Relaxed structures: amorphous SiO2/HfO2 with an oxide layer of 75% Nb and 25% Ra

Each slab has the added oxide between SiO2 below and HfO2 above. Learned potentials melted, quenched and relaxed it. DFT then relaxed only its middle, for up to 12 steps.

A slab (Hf24Nb6O113Ra2Si24), relaxed in r2SCAN:
169
Lattice="10.5 0 0 0 10.5 0 0 0 30" pbc="T T F"
O 10.183 8.895 5.277
O 0.717 1.18 5.501
O 9.416 6.224 5.549
O 10.373 3.712 5.626
O 7.665 4.291 5.898
O 4.187 0.811 5.995
O 5.076 3.48 6.04
Si 9.2 7.764 6.043
Si 0.645 10.102 5.973
O 7.568 8.087 6.097
O 2.205 9.547 6.128
O 2.51 2.918 6.177
Si 9.216 4.729 6.202
Si 0.905 2.618 6.303
O 4.89 8.663 6.45
Si 3.995 2.358 6.569
Si 6.223 4.49 6.646
O 5.842 6.102 6.608
Si 3.746 9.859 6.669
Si 6.169 7.696 6.906
O 10.27 10.38 7.306
O 9.73 7.758 7.578
O 9.373 4.705 7.832
O 0.59 2.769 7.923
O 4.166 2.169 8.19
O 6.368 3.982 8.174
Si 9.988 9.17 8.32
O 3.679 10.112 8.289
O 6.127 0.39 8.471
O 6.428 7.874 8.53
Si 10.389 3.931 8.845
O 0.977 9.071 8.94
Si 4.596 0.791 8.952
O 8.571 9.499 8.997
O 1.275 4.715 9.331
Si 7.412 0.08 9.474
Si 5.846 4.296 9.636
O 4.216 4.452 9.63
O 8.266 1.339 10.013
O 6.638 5.651 9.993
Si 6.272 7.199 10.042
O 9.425 3.573 10.082
Si 2.647 4.445 10.182
O 1.576 0.621 10.473
O 4.206 1.028 10.487
O 6.566 3.176 10.546
Si 1.282 9.528 10.497
O 4.776 7.217 10.716
O 6.48 10.1 10.717
Si 8.154 2.783 10.753
O 2.442 3.02 10.895
Si 2.781 1.481 11.113
O 7.266 7.797 11.2
O 2.72 5.631 11.26
O 10.406 9.185 11.3
O 2.468 8.926 11.462
Si 4.077 6.285 11.872
Si 6.938 9.199 11.956
O 8.373 2.982 12.334
O 8.202 9.932 12.612
O 2.906 1.22 12.692
O 5.037 5.253 12.669
Si 2.525 8.423 13.029
O 5.751 9.046 13.04
O 3.472 7.149 13.082
Nb 9.962 9.368 13.146
O 0.215 0.451 13.577
O 1.026 8.212 13.556
O 8.459 5.754 13.808
Si 3.515 1.522 14.133
O 10.173 3.123 14.104
Nb 8.36 3.892 14.079
O 3.344 9.312 14.17
O 6.595 3.36 14.28
Si 4.963 9.564 14.337
O 4.917 0.72 14.406
O 3.728 3.074 14.406
O 8.909 8.299 14.399
Hf 4.96 4.55 14.551
Si 8.773 6.833 15.008
Nb 0.355 1.773 15.107
O 2.325 1.04 15.178
O 3.827 5.686 15.687
O 10.194 6.496 15.747
O 5.599 9.024 15.698
O 9.498 1.022 16.016
O 8.408 4.063 16.014
O 7.532 6.746 16.083
O 0.618 9.361 16.098
O 1.051 3 16.368
Ra 6.668 1.586 16.665
O 5.699 4.265 16.734
Nb 0.939 7.571 16.779
Nb 2.628 10.292 16.8
O 2.731 8.424 17.217
O 4.179 0.457 17.296
Hf 6.54 8.289 17.342
O 1.865 6.013 17.467
O 7.968 9.652 17.458
Hf 7.637 5.227 17.623
Hf 4.128 5.252 17.553
Hf 9.89 10.184 17.727
Hf 0.919 4.218 17.829
O 1.442 0.417 18.034
O 5.448 6.628 18.07
O 10.389 8.063 18.188
O 9.536 4.964 18.403
O 9.267 1.456 18.527
O 2.819 3.946 18.613
O 7.892 7.126 18.609
O 5.665 8.902 19.094
O 6.361 1.627 19.336
O 6.652 4.752 19.356
O 0.491 3.127 19.458
O 9.987 9.889 19.815
Hf 9.346 7.928 20.141
Hf 6.388 6.922 20.221
Nb 9.755 1.538 20.299
Ra 2.891 8.763 20.278
O 0.342 6.622 20.427
Hf 6.37 10.347 20.363
Hf 9.926 4.775 20.541
Hf 2.414 3.034 20.615
Hf 6.337 3.146 20.56
O 8.589 3.218 20.585
O 4.412 3.343 20.708
O 7.562 8.66 20.719
O 4.65 6.484 20.931
O 1.135 1.254 20.953
O 8.249 6.13 20.992
O 4.622 0.296 21.053
O 8.121 0.791 21.057
O 1.221 4.366 21.365
O 2.857 2.287 22.624
O 6.356 2.284 22.624
O 9.863 2.289 22.626
O 2.856 7.536 22.622
O 6.36 7.533 22.62
O 9.867 7.538 22.623
O 2.854 5.009 22.821
O 6.356 5.006 22.817
O 9.857 5.009 22.817
O 2.858 10.259 22.824
O 6.357 10.256 22.818
O 9.859 10.259 22.823
Hf 1.108 0.874 23.11
Hf 4.606 0.873 23.109
Hf 8.107 0.871 23.109
Hf 1.106 6.126 23.107
Hf 4.604 6.121 23.103
Hf 8.105 6.121 23.105
Hf 2.853 3.536 24.209
Hf 6.354 3.535 24.209
Hf 9.857 3.538 24.209
Hf 2.857 8.785 24.209
Hf 6.357 8.783 24.207
Hf 9.86 8.787 24.211
O 1.107 2.244 24.582
O 4.605 2.239 24.582
O 8.103 2.24 24.581
O 1.103 4.686 24.636
O 4.605 4.681 24.63
O 8.105 4.682 24.632
O 1.107 7.492 24.583
O 4.608 7.488 24.576
O 8.108 7.49 24.576
O 1.109 9.935 24.639
O 4.609 9.929 24.634
O 8.105 9.931 24.635

A slab (Hf24Nb6O113Ra2Si24), relaxed in r2SCAN:
169
Lattice="10.5 0 0 0 10.5 0 0 0 30" pbc="T T F"
O 1.71 0.561 5.236
O 2.025 3.406 5.364
O 2.77 6.049 5.626
O 9.518 6.581 5.616
O 8.828 3.955 5.675
O 4.935 7.755 5.739
O 2.35 8.626 5.744
O 10.242 9.147 5.71
Si 1.447 2 5.957
O 10.325 1.927 6.08
Si 1.227 9.735 6.079
O 7.623 1.511 6.185
Si 3.375 7.465 6.194
Si 2.111 4.739 6.34
O 7.717 8.217 6.291
Si 9.323 7.994 6.398
Si 8.882 2.516 6.452
Si 9.522 5.212 6.459
Si 6.15 8.318 6.71
O 0.576 4.932 6.838
O 5.924 9.937 6.803
Si 6.875 0.625 7.351
O 2.175 1.933 7.414
O 3.033 4.495 7.635
O 1.116 10.161 7.669
O 8.635 5.38 7.826
O 3.365 7.484 7.82
O 9.944 7.774 7.904
O 8.842 2.826 8.05
O 5.944 7.46 8.091
O 8.086 10.448 8.196
O 5.98 1.523 8.343
Si 1.67 0.915 8.567
Si 8.258 4.146 8.801
Si 4.543 7.228 8.909
O 6.67 3.954 9.025
Si 3.287 4.533 9.184
O 4.205 3.253 9.322
O 3.039 0.567 9.409
Si 5.673 2.666 9.408
Si 10.203 7.885 9.506
O 0.769 1.786 9.618
O 4.178 5.817 9.623
O 9.906 9.451 9.848
Si 8.478 10.218 9.764
O 1.902 4.239 9.953
O 1.17 7.415 10.11
O 4.475 8.354 10.062
O 8.974 4.239 10.204
O 9.127 7.03 10.387
O 7.316 9.341 10.504
O 8.646 1.063 10.65
O 5.308 1.727 10.735
Si 1.379 2.882 10.69
Si 3.738 1.149 10.786
O 2.66 2.201 11.42
Si 4.167 8.815 11.58
Si 1.523 7.181 11.726
O 0.264 3.346 11.78
Si 9.249 3.976 11.751
O 3.81 10.372 11.757
Si 9.184 6.994 12.026
O 2.876 7.988 12.112
Si 7.08 9.152 12.112
Si 8.604 1.211 12.287
O 1.754 5.661 12.279
O 8.29 2.841 12.426
O 5.563 8.654 12.414
O 9.052 5.422 12.458
O 0.126 7.624 12.457
O 8.03 7.938 12.647
O 7.5 0.092 12.788
O 10.004 0.964 13.058
Nb 1.742 4.995 14.097
O 1.921 2.955 14.306
Nb 0.195 2.094 14.536
O 3.578 4.936 14.495
O 10.395 4.158 14.62
O 6.655 4.298 14.937
O 1.528 6.56 14.987
O 8.819 6.102 15.218
O 8.869 2.323 15.251
Nb 8.454 4.22 15.491
Hf 5.153 5.442 15.612
O 6.364 7.018 15.784
O 0.747 1.129 15.905
Nb 8.594 7.521 16.45
O 3.925 7.356 16.467
O 10.368 8.048 16.628
O 7.39 9.023 16.642
Ra 3.165 2.216 16.809
Hf 1.801 7.23 16.952
Nb 5.547 8.188 17.165
O 8.401 4.161 17.285
O 4.883 4.574 17.279
O 1.553 5.392 17.385
O 4.954 9.914 17.549
Ra 8.575 0.669 17.764
O 8.196 6.747 18.011
O 2.023 8.964 18.232
O 5.685 7.135 18.719
O 0.352 1.261 18.97
O 3.112 3.692 19.048
O 6.425 1.718 19.081
O 10.318 3.813 19.059
Hf 8.721 5.084 19.188
O 3.121 6.384 19.19
O 10.414 6.394 19.248
O 3.223 0.845 19.274
Hf 4.779 5.028 19.288
Hf 1.471 4.991 19.447
Hf 5.275 0.104 19.536
O 6.748 4.616 19.487
Nb 1.341 10.233 19.489
O 10.087 9.345 19.564
O 6.957 9.418 19.636
Hf 6.515 7.776 20.591
Hf 3.18 2.41 20.704
Hf 10.228 2.454 20.675
Hf 6.81 2.817 20.739
Hf 10.317 7.73 20.69
O 4.689 8.954 20.656
O 4.857 3.661 20.832
Hf 3.203 7.639 20.759
O 8.63 3.86 20.876
O 8.378 6.837 20.911
O 1.629 8.923 20.942
O 1.485 3.599 20.988
O 8.474 1.358 21.099
O 4.95 6.399 21.124
O 1.433 1.053 21.187
O 4.981 1.182 21.224
O 1.468 6.372 21.186
O 3.199 2.34 22.818
O 6.699 2.347 22.824
O 10.193 2.344 22.812
O 3.208 7.589 22.814
O 6.714 7.595 22.818
O 10.198 7.59 22.809
O 3.204 5.061 23.014
O 6.703 5.068 23.021
O 10.203 5.062 23.01
O 3.206 10.313 23.006
O 6.704 10.317 23.013
O 10.201 10.316 23.003
Hf 1.452 0.929 23.291
Hf 4.954 0.932 23.304
Hf 8.452 0.936 23.298
Hf 1.453 6.175 23.296
Hf 4.954 6.18 23.303
Hf 8.456 6.183 23.3
Hf 3.2 3.59 24.406
Hf 6.701 3.597 24.41
Hf 10.199 3.591 24.402
Hf 3.205 8.842 24.396
Hf 6.709 8.845 24.402
Hf 10.204 8.844 24.392
O 1.444 2.295 24.767
O 4.947 2.298 24.78
O 8.452 2.302 24.776
O 1.451 4.738 24.83
O 4.948 4.741 24.834
O 8.453 4.745 24.831
O 1.454 7.547 24.762
O 4.959 7.548 24.773
O 8.464 7.551 24.775
O 1.455 9.989 24.817
O 4.954 9.989 24.826
O 8.457 9.995 24.824

A slab (Hf24Nb6O113Ra2Si24), relaxed in r2SCAN:
169
Lattice="10.5 0 0 0 10.5 0 0 0 30" pbc="T T F"
O 8.546 9.016 5.175
O 9.991 1.163 5.372
O 8.214 6.169 5.404
O 1.482 3.083 5.8
O 9.409 3.753 5.817
Si 7.879 7.685 5.938
Si 9.007 10.452 5.926
O 6.736 4.058 6
O 7.59 0.715 6.143
O 2.165 5.665 6.084
O 6.249 7.796 6.093
Si 10.462 2.546 6.161
Si 8.198 4.75 6.247
O 4.088 3.887 6.421
O 3.49 7.952 6.387
Si 2.477 4.132 6.568
O 5.176 10.099 6.609
Si 4.969 8.501 6.832
Si 5.566 3.624 7.049
Si 2.273 7.023 6.982
O 0.841 7.789 7.031
Si 6.334 0.602 7.162
O 9.816 9.944 7.251
O 5.664 2.043 7.362
O 8.616 7.689 7.376
O 10.492 2.224 7.744
Si 10.016 8.405 7.752
O 8.33 4.993 7.864
O 2.137 4.033 8.153
O 5.89 4.426 8.448
O 4.992 8.235 8.42
O 6.987 0.029 8.527
O 2.608 6.528 8.507
Si 7.31 4.896 9.128
Si 10.424 1.537 9.229
Si 2.219 5.176 9.322
O 9.955 8.101 9.336
O 1.166 0.538 9.469
O 2.699 9.075 9.619
O 9.052 0.844 9.74
Si 4.288 8.797 9.726
O 7.643 6.439 9.774
Si 7.603 0.129 9.996
O 4.998 10.202 10.005
O 0.817 5.19 10.198
Si 8.612 7.688 10.22
O 0.19 2.711 10.269
O 7.617 3.961 10.409
O 3.356 4.906 10.457
O 7.782 9.063 10.456
Si 2.086 10.267 10.552
O 4.508 7.796 10.982
O 6.71 0.944 11.076
Si 0.449 3.937 11.218
O 3.24 0.57 11.352
Si 5.022 0.519 11.459
O 9.379 7.45 11.667
O 1.101 9.555 11.679
Si 8.004 4.186 11.984
O 9.615 4.043 12.141
Si 3.065 4.699 12.052
O 1.764 3.709 12.158
Si 4.833 8.285 12.479
O 5.418 9.777 12.525
O 4.965 1.706 12.634
O 7.702 5.65 12.551
O 4.444 4.223 12.744
Nb 10.375 8.63 12.742
O 2.579 6.04 12.821
O 7.054 3.214 12.898
O 5.858 7.262 13.09
Si 5.44 3.076 13.292
O 3.527 8.38 13.426
O 9.323 9.868 13.371
Si 6.983 6.39 13.778
O 0.741 7.754 14.24
Ra 7.08 0.402 14.389
Nb 2.556 7.128 14.413
O 6.268 5.259 14.7
O 7.97 7.275 14.686
O 5.422 2.844 14.923
O 3.28 5.784 15.457
O 5.682 8.053 15.715
O 2.878 8.369 15.976
O 4.569 0.265 16.114
O 8.398 4.142 16.239
Nb 6.534 4.28 16.282
O 8.488 9.403 16.301
Nb 7.59 7.89 16.547
Hf 4.229 2.181 16.838
O 1.034 5.478 16.803
Nb 4.475 9.043 16.804
O 2.407 2.955 16.889
O 4.644 4.221 17.092
O 9.118 6.921 17.19
O 6.387 2.434 17.279
Nb 2.839 5.108 17.289
Ra 0.605 8.906 17.332
O 6.653 5.84 17.416
Hf 9.763 5.021 17.549
O 6.318 9 17.792
O 3.243 6.597 18.319
O 3.584 1.35 18.562
O 0.102 3.49 18.585
O 3.742 9.143 18.589
O 0.73 0.611 18.835
O 8.211 4.093 18.91
O 8.347 0.537 19.046
Hf 1.709 2.323 19.041
O 2.752 4.153 19.076
Hf 7.12 2.256 19.197
O 7.7 7.544 19.366
Hf 6.862 5.626 19.47
O 10.173 5.852 19.562
Hf 6.894 9.518 19.639
O 5.819 3.732 19.831
O 5.875 0.847 19.884
O 0.022 8.936 19.999
Hf 3.979 0.295 20.346
O 5.161 6.124 20.277
Hf 3.731 7.614 20.251
Hf 9.883 0.396 20.381
Hf 9.647 3.902 20.482
Hf 9.367 7.455 20.533
Hf 4.021 4.29 20.567
O 5.267 9.003 20.612
O 0.372 2.275 20.75
O 3.111 2.236 20.887
O 8.258 2.402 20.923
O 2.804 5.896 21.043
O 2.744 9.293 20.993
O 8.152 5.627 21.057
O 8.296 9.347 21.07
O 4.127 0.525 22.624
O 9.379 0.527 22.633
O 4.126 4.029 22.626
O 9.376 4.03 22.633
O 4.128 7.528 22.625
O 9.379 7.526 22.632
O 1.6 0.532 22.824
O 6.852 0.534 22.824
O 1.598 4.032 22.821
O 6.851 4.034 22.824
O 1.601 7.531 22.823
O 6.852 7.534 22.826
Hf 2.714 2.283 23.109
Hf 7.966 2.283 23.116
Hf 2.715 5.782 23.109
Hf 7.966 5.783 23.118
Hf 2.716 9.282 23.11
Hf 7.967 9.283 23.117
Hf 0.131 0.532 24.216
Hf 5.379 0.531 24.21
Hf 0.131 4.031 24.215
Hf 5.379 4.032 24.21
Hf 0.131 7.531 24.215
Hf 5.379 7.532 24.211
O 1.277 2.283 24.637
O 4.084 2.28 24.58
O 6.525 2.282 24.637
O 9.336 2.283 24.589
O 1.279 5.781 24.636
O 4.086 5.783 24.581
O 6.526 5.782 24.638
O 9.336 5.784 24.591
O 1.278 9.283 24.636
O 4.086 9.28 24.582
O 6.526 9.284 24.637
O 9.337 9.279 24.59

A slab (Hf24Nb6O113Ra2Si24), relaxed in r2SCAN:
169
Lattice="10.5 0 0 0 10.5 0 0 0 30" pbc="T T F"
O 1.194 2.421 5.213
O 9.444 0.815 5.572
O 3.773 2.955 5.638
O 1.853 4.984 5.595
O 1.628 7.661 5.691
O 5.391 8.342 5.847
Si 2.246 3.444 5.931
O 3.962 6.274 5.917
O 7.312 9.922 5.872
O 5.031 0.62 5.987
Si 0.433 1.247 6.035
O 1.341 10.381 5.992
O 9.752 8.802 6.161
Si 2.404 6.354 6.286
O 6.418 5.698 6.418
Si 0.856 8.887 6.429
Si 8.786 10.09 6.424
Si 4.861 2.137 6.545
Si 5.823 9.786 6.46
O 6.269 3.005 6.557
Si 5.295 6.881 6.56
Si 6.443 4.4 7.41
O 0.125 1.775 7.538
O 2.088 3.343 7.53
O 2.34 6.485 7.915
O 1.108 8.76 8.027
O 8.699 10.322 8.04
O 4.353 1.982 8.096
O 5.719 9.681 8.089
O 5.27 7.155 8.162
O 5.158 4.375 8.405
O 7.704 4.504 8.441
Si 0.986 2.712 8.518
Si 1.553 7.498 8.928
Si 5.941 8.342 9.018
Si 4.561 3.135 9.224
O 0.121 3.906 9.165
O 7.562 8.16 9.206
Si 8.465 9.527 9.434
O 1.65 1.781 9.603
Si 8.924 4.083 9.555
O 0.515 6.753 9.896
O 3.348 3.831 10.04
O 2.598 8.18 9.978
O 5.604 2.442 10.225
O 8.261 2.799 10.347
O 9.816 9.308 10.342
O 5.099 8.639 10.358
O 7.474 10.401 10.36
O 3.287 0.189 10.686
O 9.2 5.197 10.688
Si 3.611 9.104 10.794
Si 2.099 1.24 11.031
Si 6.861 2.633 11.207
Si 0.119 5.843 11.204
Si 2.811 4.008 11.566
O 1.435 4.892 11.566
O 0.789 0.596 11.685
Si 10.281 9.874 11.826
O 2.527 2.456 12.017
O 6.599 3.989 12.026
Si 7.379 10.375 11.977
O 6.801 1.358 12.235
O 3.482 8.882 12.394
O 3.992 4.604 12.505
O 6.624 9.032 12.509
O 10.151 6.571 12.571
O 8.889 10.274 12.568
O 0.499 8.9 12.895
O 5.962 6.25 12.993
Si 5.544 4.647 13.069
Si 6.483 7.708 13.472
Nb 9.804 7.842 14.056
O 7.922 7.508 14.177
Nb 3.443 8.443 14.202
O 2.433 6.939 14.316
O 5.677 3.829 14.461
O 5.274 8.154 14.473
O 7.485 1.579 14.862
O 9.588 9.455 15.205
O 10.4 6.8 15.414
O 3.349 9.595 15.609
Nb 6.188 2.441 15.901
Hf 1.756 6.039 16.038
Nb 8.515 0.321 16.12
O 3.609 5.19 16.143
O 7.009 9.668 16.094
O 4.946 1.138 16.3
O 9.961 1.873 16.379
O 0.884 4.374 16.76
O 5.462 7.411 16.897
Hf 5.165 9.474 16.96
O 5.999 4.096 17.155
O 2.166 7.444 17.19
O 7.367 1.742 17.262
O 8.604 4.584 17.393
Nb 4.922 5.675 17.351
Nb 9.975 3.354 17.486
Ra 2.268 0.919 17.696
Ra 8.334 7.552 17.671
O 8.87 10.316 17.895
O 3.837 9.264 18.485
O 6.248 9.834 18.713
O 0.818 2.927 18.936
O 3.745 5.853 18.859
O 6.302 5.945 18.932
O 3.52 2.898 18.968
O 1.073 9.415 19.003
O 8.859 2.634 19.152
Hf 7.333 4.193 19.175
O 1.148 6.081 19.215
Hf 2.339 7.893 19.178
Hf 7.535 0.87 19.276
O 6.242 2.475 19.364
Hf 2.355 4.362 19.596
O 8.889 5.029 20.105
O 9.287 7.925 20.132
Hf 5.039 9.545 20.495
O 9.106 0.607 20.562
O 3.903 0.684 20.575
Hf 4.704 2.494 20.627
O 3.814 7.799 20.599
Hf 10.414 9.532 20.609
Hf 10.321 2.355 20.67
Hf 5.126 6.168 20.674
Hf 10.269 6.24 20.681
O 3.718 4.397 21.03
O 6.352 4.397 21.045
O 6.456 0.594 21.057
O 1.062 0.885 21.064
O 0.937 4.225 21.12
O 6.282 7.798 21.101
O 1.18 7.874 21.119
O 5.18 2.557 22.739
O 10.431 2.559 22.738
O 5.179 6.06 22.738
O 10.429 6.06 22.736
O 5.179 9.558 22.737
O 10.43 9.561 22.736
O 2.458 2.551 22.934
O 7.708 2.553 22.935
O 2.458 6.05 22.933
O 7.708 6.051 22.936
O 2.458 9.552 22.933
O 7.708 9.552 22.933
Hf 1.345 0.802 23.222
Hf 6.595 0.801 23.221
Hf 1.345 4.301 23.222
Hf 6.595 4.303 23.223
Hf 1.346 7.802 23.22
Hf 6.595 7.802 23.222
Hf 3.931 2.551 24.324
Hf 9.182 2.552 24.323
Hf 3.93 6.051 24.323
Hf 9.182 6.052 24.322
Hf 3.931 9.55 24.322
Hf 9.181 9.551 24.322
O 2.786 0.8 24.748
O 5.227 0.803 24.694
O 8.036 0.801 24.746
O 10.477 0.806 24.695
O 2.785 4.3 24.748
O 5.226 4.306 24.695
O 10.477 4.307 24.692
O 2.786 7.8 24.746
O 5.226 7.806 24.695
O 8.037 7.801 24.747
O 10.477 7.807 24.693
O 8.036 4.301 24.75

A slab (Hf24Nb6O113Ra2Si24), relaxed in r2SCAN:
169
Lattice="10.5 0 0 0 10.5 0 0 0 30" pbc="T T F"
O 4.05 3.231 5.383
O 6.595 4.036 5.456
O 1.349 4.02 5.636
O 7.47 6.649 5.646
O 6.12 1.372 5.793
O 5.039 7.69 5.801
O 3.249 5.728 5.866
Si 5.555 2.891 5.968
O 6.96 9.418 6.003
Si 2.902 4.169 6.116
O 9.084 4.483 6.054
Si 7.578 5.099 6.22
Si 6.583 7.89 6.282
O 8.576 0.774 6.474
Si 0.034 3.964 6.62
Si 3.808 7.034 6.63
Si 7.029 0.372 6.729
O 2.605 8.134 6.74
O 0.008 2.388 7.008
O 0.534 10.145 6.972
Si 9.966 0.881 7.284
O 5.448 2.96 7.574
Si 1.488 8.949 7.626
O 2.979 3.756 7.707
O 0.316 5.029 7.811
O 6.995 5.216 7.755
O 6.71 7.757 7.907
O 4.504 6.445 8.004
O 0.514 7.755 8.181
O 6.599 0.377 8.353
Si 4.164 3.02 8.531
Si 6.077 6.374 8.474
O 2.411 9.719 8.711
O 9.461 0.794 8.814
Si 0.559 6.25 8.822
O 3.743 1.508 8.94
O 2.078 6.089 9.389
O 1.308 1.476 9.505
Si 2.637 0.565 9.554
Si 6.91 0.947 9.896
O 4.401 3.823 9.904
Si 10.456 0.828 10.105
O 9.998 6.184 10.054
O 6.152 6.314 10.093
O 7.886 2.251 10.216
O 5.558 1.581 10.485
O 0.264 9.824 10.634
Si 2.336 6.328 10.971
O 7.207 10.246 10.984
Si 5.028 2.953 11.108
O 2.786 10.447 11.059
O 1.933 7.871 11.245
O 10.063 1.734 11.36
O 3.875 6.189 11.399
Si 5.38 6.788 11.444
Si 8.77 2.692 11.531
Si 1.59 9.401 11.485
O 9.262 4.233 11.63
Si 10.19 5.577 11.565
O 5.478 8.39 11.592
O 1.307 5.278 11.682
O 6.145 3.832 11.848
Si 6.301 9.641 12.219
O 3.96 2.535 12.258
O 9.88 6.651 12.74
O 5.197 0.179 12.774
O 8.13 2.208 12.949
O 5.943 6.222 12.877
O 1.28 9.605 13.048
Si 4.493 1.483 13.411
O 7.193 9.192 13.523
Nb 5.892 4.485 13.657
O 5.673 2.383 14.143
O 1.885 6.62 14.076
O 3.129 1.051 14.188
Nb 0.219 6.965 14.512
O 7.434 4.333 14.551
Nb 7.841 2.161 14.838
Nb 1.78 10.268 14.751
O 8.484 0.38 15.149
O 4.651 4.66 15.062
Si 7.307 9.661 15.102
O 9.563 5.712 15.276
O 0.335 8.725 15.377
O 9.325 2.91 15.521
O 5.959 10.409 15.541
O 0.614 0.69 15.767
O 3.059 9.482 15.83
Ra 3.754 6.958 16.166
O 8.022 8.724 16.188
O 1.132 6.278 16.509
O 4.183 2.057 16.632
O 6.947 2.661 16.597
Hf 8.546 4.617 16.554
Hf 5.086 3.742 16.863
Hf 9.758 9.809 16.904
Hf 4.425 0.07 16.955
O 6.669 5.312 17.003
Ra 1.552 2.458 17.677
O 5.231 8.816 17.682
O 3.645 4.504 17.994
O 9.158 5.728 18.093
O 10.193 8.207 18.218
O 8.104 0.294 18.284
O 0.048 0.399 18.333
O 8.834 3.351 18.335
Nb 0.829 6.491 18.269
O 3.041 0.263 18.38
O 2.481 7.375 18.584
Hf 7.221 2.162 18.694
O 5.588 0.824 18.786
O 0.946 4.691 18.907
Hf 7.037 5.868 18.949
O 5.897 3.717 19.018
O 7.718 7.716 19.045
Hf 6.652 9.417 18.968
O 5.229 6.275 19.664
Hf 9.776 4.293 20.022
Hf 4.068 4.351 19.983
Hf 3.94 0.466 20.108
Hf 9.637 0.747 20.121
Hf 3.773 7.694 20.145
Nb 9.482 8.054 20.157
O 0.105 2.464 20.283
O 10.464 6.455 20.288
O 5.234 9.254 20.336
O 3.34 2.468 20.351
O 7.951 2.099 20.521
O 8.027 5.441 20.575
O 0.074 9.426 20.558
O 8.072 9.536 20.621
O 2.917 5.857 20.666
O 2.76 9.397 20.664
O 9.264 0.641 22.248
O 4.011 7.635 22.249
O 9.26 7.637 22.244
O 4.016 0.641 22.255
O 4.013 4.137 22.256
O 9.262 4.138 22.251
O 1.486 0.64 22.449
O 6.733 0.636 22.446
O 1.483 4.138 22.45
O 6.732 4.135 22.448
O 1.479 7.638 22.439
O 6.731 7.637 22.438
Hf 2.6 2.39 22.74
Hf 7.848 2.387 22.733
Hf 2.597 5.889 22.733
Hf 7.847 5.887 22.727
Hf 2.597 9.387 22.731
Hf 7.847 9.386 22.725
Hf 0.01 0.637 23.836
Hf 5.261 0.634 23.84
Hf 0.008 4.138 23.839
Hf 5.261 4.136 23.841
Hf 0.008 7.637 23.831
Hf 5.26 7.635 23.834
O 3.962 2.39 24.219
O 9.211 2.39 24.21
O 3.961 5.89 24.211
O 9.21 5.893 24.206
O 3.963 9.386 24.206
O 9.212 9.388 24.201
O 1.153 2.388 24.263
O 6.405 2.384 24.259
O 1.152 5.89 24.257
O 6.405 5.888 24.255
O 1.154 9.384 24.256
O 6.406 9.383 24.256
